Relaxed surfaces of InP (F-43m)

Miller indices refer to the conventional cell with roughly a = 5.9 Å. A slab's termination, or an adsorbate's site, needn't be the most stable one. Unless it was free, the lattice is the bulk crystal's, which may come from another functional.

A (110) slab (7 In and 7 P atoms), relaxed in r2SCAN+rVV10:
14
Lattice="4.162 0 0 0 5.8859 0 0 0 26.8259" pbc="T T F"
P 2.081 1.567 6.942
In 0 0.328 7.604
In 2.081 2.85 9.163
P 0 4.323 9.267
P 2.081 1.406 11.306
In 0 5.808 11.359
In 2.081 2.844 13.413
P 0 4.319 13.413
P 2.081 1.406 15.52
In 0 5.808 15.467
P 0 4.323 17.558
In 2.081 2.85 17.663
In 0 0.328 19.222
P 2.081 1.567 19.883

A (311) slab (18 In and 18 P atoms), relaxed in r2SCAN+rVV10 with the first 12 atoms held:
36
Lattice="7.2087 0 0 2.4029 7.9695 0 0 0 28.981" pbc="T T F"
In 4.806 0.725 12.494
In 6.007 4.709 12.494
P 2.403 1.449 12.938
P 3.604 5.434 12.938
In 2.403 3.623 14.269
In 3.604 7.607 14.269
P 6.007 0.362 14.712
P 7.209 4.347 14.712
In 6.007 2.536 16.043
In 7.209 6.521 16.043
P 3.604 3.26 16.487
P 4.806 7.245 16.487
P 4.569 0.768 7.399
P 5.752 4.805 7.403
In 7.804 3.444 7.613
In 7.028 0.736 7.658
In 4.705 2.915 8.805
In 6.075 6.863 8.828
P 2.354 3.664 9.445
P 3.638 7.579 9.437
In 1.165 1.808 10.75
In 2.345 5.839 10.728
P 5.948 2.551 11.142
P 7.158 6.538 11.172
In 2.43 1.449 17.761
In 3.578 5.432 17.803
P 7.241 2.207 18.195
P 8.384 6.13 18.406
In 6.241 0.4 19.636
In 7.21 4.228 19.73
P 3.788 1.055 19.955
P 4.739 5.088 20.161
In 4.479 7.493 20.948
In 3.15 3.263 20.955
P 7.44 0.921 21.919
P 8.06 3.063 21.938

A (100) slab (10 In and 10 P atoms), relaxed in r2SCAN+rVV10:
20
Lattice="5.8859 0 0 0 5.8859 0 0 0 29.0547" pbc="T T F"
In 0 0 8.284
P 1.679 1.678 8.532
P 4.207 4.208 8.532
In 2.943 0 10.097
In 0 2.943 10.095
P 4.42 1.467 11.585
P 1.466 4.419 11.585
In 2.943 2.943 13.047
In 0 0 13.064
P 1.477 1.471 14.527
P 4.409 4.414 14.527
In 2.943 0 16.007
In 0 2.943 15.991
P 4.42 1.476 17.47
P 1.466 4.41 17.47
In 0 0 18.959
In 2.943 2.943 18.957
P 1.679 1.265 20.522
P 4.207 4.621 20.522
In 0 2.943 20.771

A (331) slab (12 In and 12 P atoms), relaxed in r2SCAN+rVV10 with the first 10 atoms held:
24
Lattice="4.162 0 0 2.081 9.0708 0 0 0 29.5311" pbc="T T F"
In 4.162 0.955 11.559
P 4.162 5.729 12.571
In 2.081 4.297 12.909
P 0 0 13.922
In 4.162 7.639 14.259
P 2.081 3.342 15.272
In 4.162 1.91 15.609
P 4.162 6.684 16.622
In 2.081 5.251 16.96
P 4.162 0.955 17.973
P 2.081 1.513 6.994
In 4.162 0.485 7.911
P 4.162 4.824 8.332
In 2.081 3.411 8.745
P 2.081 8.057 9.952
In 4.162 6.566 10.102
P 2.081 2.402 11.214
In 4.162 8.587 18.257
P 2.081 4.245 19.33
In 4.161 2.818 19.724
P 4.162 7.652 20.741
In 2.081 6.225 20.86
In 2.081 0.838 21.88
P 4.162 2.181 22.228
